Relaxed point defects in Si5Fe3Co8 (Pm-3m)

Each is one defect in a periodic cell, named by the atoms that it adds and removes. Nearby atoms may have rearranged, and its site needn't be the most stable one. Unless it was free, the lattice is the bulk crystal's, which may come from another functional.

One interstitial H atom (Co8Fe3HSi5, net moment 19.1 μB), relaxed in r2SCAN with the lattice free:
17
Lattice="5.5482 -0.0488 -0.0001 -0.0486 5.5471 0.0002 0.0001 -0.0002 5.7293" pbc="T T T"
Co 4.197 1.372 1.288
Co 1.389 1.411 1.424
Co 1.349 4.217 1.395
Co 4.156 4.182 1.427
Si 0.05 0.021 2.864
Fe 2.804 0.032 2.864
H 4.087 1.472 2.864
Fe -0.01 2.81 2.864
Si 2.714 2.855 2.864
Co 1.389 1.411 4.303
Co 1.349 4.217 4.333
Co 4.156 4.182 4.301
Co 4.197 1.372 4.44
Si 0.03 0.039 5.728
Si 2.785 0.017 5.728
Si 0.003 2.833 5.728
Fe 2.757 2.813 5.728
